Relaxed point defects in Cu2MgSiTe4 (I-4)

Each is one defect in a periodic cell, named by the atoms that it adds and removes. Nearby atoms may have rearranged, and its site needn't be the most stable one. Unless it was free, the lattice is the bulk crystal's, which may come from another functional.

One interstitial H atom (Cu12HMg6Si6Te24, charge +1), loosely relaxed in r2SCAN+rVV10:
49
Lattice="3.0131 -9.0393 -6.0399 3.0131 9.0393 -6.0399 9.0393 -3.0131 6.0399" pbc="T T T"
Cu 5.971 -3.049 -9.138
Cu 6.074 2.995 -9.01
Mg 10.096 -1.235 -7.904
Te 7.336 -1.469 -7.67
Te 4.564 -4.435 -7.539
Te 4.585 1.553 -7.548
Cu 8.898 -2.989 -6.201
Si 6.04 -5.956 -6.148
Si 6.013 0.019 -6.093
Te 4.423 -7.391 -4.666
Te 13.599 -4.609 -4.654
Te 10.486 -1.368 -4.694
Te 7.59 1.404 -4.655
Te 4.407 4.621 -4.671
Te 7.58 -4.594 -4.638
Te 4.44 -1.363 -4.644
H 5.669 -8.296 -4.071
Cu 8.981 -6.046 -3.06
Mg 5.989 -2.985 -3.068
Mg 11.989 -3.05 -3.064
Cu 2.993 0.025 -3.07
Cu 9.011 -0.011 -3.092
Mg 5.981 3.004 -3.126
Te 7.609 -7.538 -1.492
Te 10.365 -4.601 -1.467
Te 1.621 -1.435 -1.487
Te 7.618 -1.428 -1.496
Te 4.393 1.464 -1.498
Te 10.396 1.462 -1.518
Te 7.59 4.595 -1.542
Te 10.425 -10.561 -1.447
Te 4.432 -4.559 -1.435
Cu 6.039 0.033 -0.054
Cu 12.018 0.008 -0.092
Si 9.025 3.04 -0.064
Si 9.124 -8.903 0.037
Cu 6.05 -6.032 -0.021
Cu 12.039 -5.974 -0.03
Si 2.995 -3.005 -0.017
Si 9.005 -2.988 -0.041
Te 7.422 -4.359 1.423
Te 10.605 -1.602 1.381
Te 4.463 -1.448 1.385
Te 7.442 1.658 1.38
Te 10.713 -7.586 1.505
Cu 5.939 -2.874 2.927
Mg 9.016 0.007 2.918
Mg 9.013 -5.981 2.987
Cu 9.036 -3.027 5.984

One interstitial H atom (Cu12HMg6Si6Te24, charge -1), loosely relaxed in r2SCAN+rVV10:
49
Lattice="3.0131 -9.0393 -6.0399 3.0131 9.0393 -6.0399 9.0393 -3.0131 6.0399" pbc="T T T"
Cu 6.138 -2.919 -9.03
Te 4.655 -4.397 -7.528
Te 4.695 1.531 -7.523
Te 7.56 -1.575 -7.418
Si 6.03 -5.98 -6.079
Cu 9.208 -3.121 -6.108
Si 6.097 0.003 -6.054
Cu 3.076 2.959 -6.129
Cu 9.017 3.039 -6.007
Si 5.996 6.041 -6.046
Te 4.469 -7.387 -4.629
Te 7.587 -4.569 -4.63
Te 4.452 -1.358 -4.638
Te 10.51 -1.39 -4.63
Te 7.569 1.454 -4.557
Te 4.439 4.617 -4.619
Te 13.732 -4.534 -4.543
Mg 6.038 -9.02 -3.051
Mg 5.988 -2.993 -3.057
Cu 3 0.038 -3.059
Cu 9.025 -0.011 -3.086
Cu 3.027 -5.993 -3.047
Cu 8.951 -5.978 -3.005
Mg 12.054 -3.005 -3.04
Mg 6.121 3.201 -2.931
Cu 8.984 6.008 -2.937
Te 10.469 -10.547 -1.494
Te 10.416 -4.561 -1.471
Te 1.617 -1.416 -1.477
Te 7.618 -1.429 -1.491
Te 10.525 1.348 -1.547
Te 4.398 1.519 -1.526
Te 7.609 -7.448 -1.422
Te 4.402 -4.558 -1.444
Te 7.863 4.426 -1.301
Cu 5.922 -0.021 -0.086
Si 9.068 -9.017 -0.025
Cu 12.067 -5.996 -0.046
Si 9.014 -2.993 -0.027
Si 9.455 2.517 0.462
Te 10.633 -7.595 1.419
Te 7.441 -4.361 1.443
Te 4.581 -1.627 1.435
Te 10.601 -1.592 1.394
Te 7.266 1.577 1.432
H 10.223 1.626 1.363
Mg 9.033 0.124 2.903
Mg 9.027 -5.99 2.987
Cu 9.052 -2.954 5.995
